Relaxed structures from a DFT study of an O vacancy near the interface of amorphous HfO2 on amorphous In2O3

They can include metastable forms and reference structures, such as a clean host or a free molecule. Learned potentials proposed many of the starting structures, and made any amorphous part.

A reaction's end (HHf40In52O157, charge +1), relaxed in HSE06:
250
Lattice="11 0 0 0 11 0 0 0 26.2338" pbc="T T T"
O 10.935 9.568 0.1
Hf 7.661 8.063 0.208
O 10.806 4.381 0.302
O 9.503 7.226 0.328
O 5.815 9.429 0.279
In 9.508 0.03 0.44
Hf 5.489 5.424 0.44
O 1.503 0.956 0.483
O 7.617 0.927 0.616
In 1.572 5.601 0.73
O 3.79 6.364 0.7
O 2.618 3.662 0.965
O 2.784 9.632 1.162
In 0.682 2.75 1.334
In 5.814 0.317 1.365
In 4.33 8.257 1.417
O 8.583 9.41 1.592
O 4.037 1.369 1.714
O 6.431 7.114 1.685
O 9.893 1.646 1.811
In 8.418 3.143 1.801
In 10.684 8.452 1.952
O 5.551 4.479 2.25
O 1.101 6.982 2.372
In 2.279 0.131 2.493
In 3.813 3.25 2.689
O 0.675 4.427 2.708
O 8.377 4.925 2.846
O 6.879 2.224 2.919
H 6.297 3.01 2.906
O 0.337 10.137 3.211
O 5.873 10.297 3.227
O 1.408 1.869 3.25
O 4.101 7.723 3.449
In 7.714 9.209 3.438
In 6.652 5.968 3.493
In 10.215 5.641 3.557
O 9.594 7.704 3.67
In 10.255 0.995 3.809
In 2.352 6.593 4.008
O 3.194 4.627 4.184
O 9.916 3.001 4.407
O 4.502 2.234 4.485
O 2.837 10.568 4.529
O 8.379 10.893 4.55
In 6.315 0.945 4.565
In 1.145 3.529 4.561
O 6.982 7.717 4.635
In 4.428 9.12 4.983
O 0.768 5.562 5.175
In 0.996 9.719 5.31
O 6.451 4.953 5.406
O 2.275 8.026 5.577
O 10.867 0.543 5.739
In 8.384 3.653 5.677
In 4.601 3.99 5.67
O 9.21 5.56 5.655
In 8.934 7.594 5.751
In 3.29 1.042 6.043
O 7.203 2.061 6.113
O 5.187 10.913 6.05
O 1.856 2.694 6.326
O 10.353 8.984 6.498
In 9.063 10.737 6.613
O 4.765 8.174 6.863
In 10.812 5.151 7.064
O 4.247 5.423 7.182
In 6.124 6.397 7.18
O 4.348 2.569 7.282
O 7.638 7.899 7.328
O 9.806 3.242 7.389
In 2.921 7.083 7.369
O 1.998 0.007 7.486
In 0.434 1.657 7.538
In 6.059 1.421 7.739
O 1.705 5.243 8.03
O 7.497 10.815 7.999
In 5.938 9.34 8.299
O 10.207 0.155 8.407
O 10.204 6.622 8.375
In 3.013 3.705 8.473
O 7.416 5.108 8.571
In 0.288 9.265 8.667
O 1.768 7.846 8.85
O 4.716 0.08 8.865
In 8.338 7.11 9.186
O 5.97 7.42 9.205
O 1.614 2.245 9.319
In 8.773 3.468 9.32
In 2.682 0.358 9.528
O 6.667 2.381 9.518
In 0.805 6.07 9.783
O 9.546 8.884 9.776
O 10.544 4.366 9.878
In 8.663 10.828 9.978
O 4.101 4.255 10.106
In 6.103 4.498 10.133
O 6.62 9.89 10.423
O 1.355 10.074 10.466
O 9.384 1.806 10.626
In 5.646 0.769 10.732
In 0.407 2.943 11.083
In 5.727 7.895 11.239
O 3.684 1.039 11.271
O 7.888 4.227 11.269
O 7.955 7.264 11.254
O 3.617 7.396 11.298
O 1.687 4.786 11.505
O 0.48 7.188 11.495
O 5.785 5.801 11.791
In 2.041 8.62 11.792
In 9.695 8.277 11.881
In 3.692 5.375 11.952
O 8.974 10.281 12.081
O 6.79 1.055 12.376
In 8.276 2.54 12.394
O 1.027 1.651 12.712
O 10.253 3.71 12.832
In 7.749 5.769 12.768
In 3.148 2.086 12.953
In 0.268 5.536 12.999
O 4.38 3.675 13.124
In 10.533 0.058 13.232
O 5.816 8.755 13.16
O 0.164 9.105 13.324
O 9.531 6.778 13.439
In 7.23 10.247 13.354
O 3.077 9.086 13.531
O 9.29 1.583 13.982
O 7.167 3.431 14.1
O 4.017 6.085 14.187
O 1.519 4.065 14.269
O 3.673 0.983 14.592
Hf 0.134 2.697 14.588
O 6.798 5.955 14.589
Hf 4.48 8.119 14.713
O 8.691 9.254 14.742
Hf 5.386 4.33 14.788
O 0.812 6.527 14.767
In 2.23 10.432 14.826
O 0.52 0.585 15.087
Hf 10.448 8.061 15.142
O 6.909 0.389 15.16
Hf 2.434 5.536 15.537
Hf 7.949 2.244 15.596
O 9.664 3.659 15.63
O 6.127 8.386 15.816
O 1.186 8.883 15.761
O 3.586 3.873 15.931
O 3.853 9.775 16.074
Hf 4.922 0.631 16.202
O 5.905 2.631 16.244
O 9.25 6.556 16.303
O 3.326 7.233 16.32
Hf 7.151 6.843 16.426
Hf 8.099 10.111 16.52
O 9.149 0.867 16.575
O 0.889 2.471 16.593
O 5.694 5.369 16.686
O 10.056 9.426 16.939
Hf 9.393 4.754 17.285
Hf 0.098 0.771 17.373
O 1.755 5.087 17.389
Hf 2.263 8.542 17.408
O 8.028 3.258 17.455
O 6.246 10.703 17.46
O 3.659 1.184 17.618
Hf 2.572 3.143 17.637
O 7.819 8.381 17.756
O 1.531 10.431 17.894
Hf 6.226 4.002 17.981
O 7.63 5.625 18.244
O 0.654 7.509 18.171
O 4.399 3.442 18.567
O 10.61 4.449 18.78
Hf 9.903 8.617 18.82
O 8.46 10.38 18.818
O 1.508 1.686 18.934
O 10.101 1.518 19.03
Hf 6.555 9.66 19.114
O 3.183 9.045 19.218
Hf 2.921 0.155 19.365
Hf 1.202 5.826 19.377
O 5.821 7.834 19.414
O 2.133 3.897 19.639
O 3.127 6.29 19.612
O 9.041 7.182 19.917
O 4.975 10.747 19.865
Hf 0.246 2.911 20.109
O 6.134 4.449 20.092
Hf 7.131 6.394 20.22
O 10.472 9.864 20.279
Hf 8.951 0.564 20.421
Hf 4.091 3.637 20.535
O 7.217 1.764 20.597
Hf 4.003 7.678 20.557
O 0.492 7.406 20.699
O 3.648 1.671 20.806
O 7.174 10.193 21.064
O 0.28 4.899 21.178
O 1.922 10.698 21.203
O 9.608 2.425 21.322
O 8.411 5.119 21.31
Hf 5.631 0.738 21.514
O 5.465 6.639 21.534
Hf 7.408 3.473 21.798
Hf 9.882 6.521 21.842
Hf 0.833 9.07 21.782
O 1.113 2.431 21.962
O 3.208 4.668 21.995
O 7.787 7.554 22.02
O 5.374 2.793 22.146
O 2.753 8.022 22.11
O 9.301 0.075 22.376
O 9.997 8.492 22.687
O 4.282 10.821 22.672
Hf 2.498 1.018 22.776
Hf 8.043 9.5 22.888
Hf 1.322 4.409 22.979
Hf 10.248 1.717 23.232
O 6.412 4.729 23.216
O 0.598 6.41 23.258
Hf 6.444 6.74 23.393
O 6.771 0.291 23.505
O 8.217 2.805 23.484
Hf 4.39 4.35 23.681
O 6.197 8.777 23.695
O 0.819 0.528 23.766
O 2.991 2.754 23.841
O 10.763 3.582 23.913
O 9.151 6.278 23.922
O 1.127 8.951 23.915
O 4.524 6.399 24.008
Hf 2.58 7.24 24.078
O 2.478 5.17 24.479
Hf 5.011 10.249 24.51
Hf 10.453 7.804 24.739
O 3.166 0.338 24.753
O 8.601 9.039 24.863
O 9.302 1.142 24.97
Hf 7.332 1.764 24.995
O 3.508 8.847 24.986
In 9.35 4.593 25.094
O 5.414 1.073 25.539
O 6.791 6.49 25.471
O 4.934 3.842 25.582
Hf 1.823 10.089 25.571
O 1.221 7.244 25.715
In 3.442 2.119 25.912
O 7.808 3.599 26.098
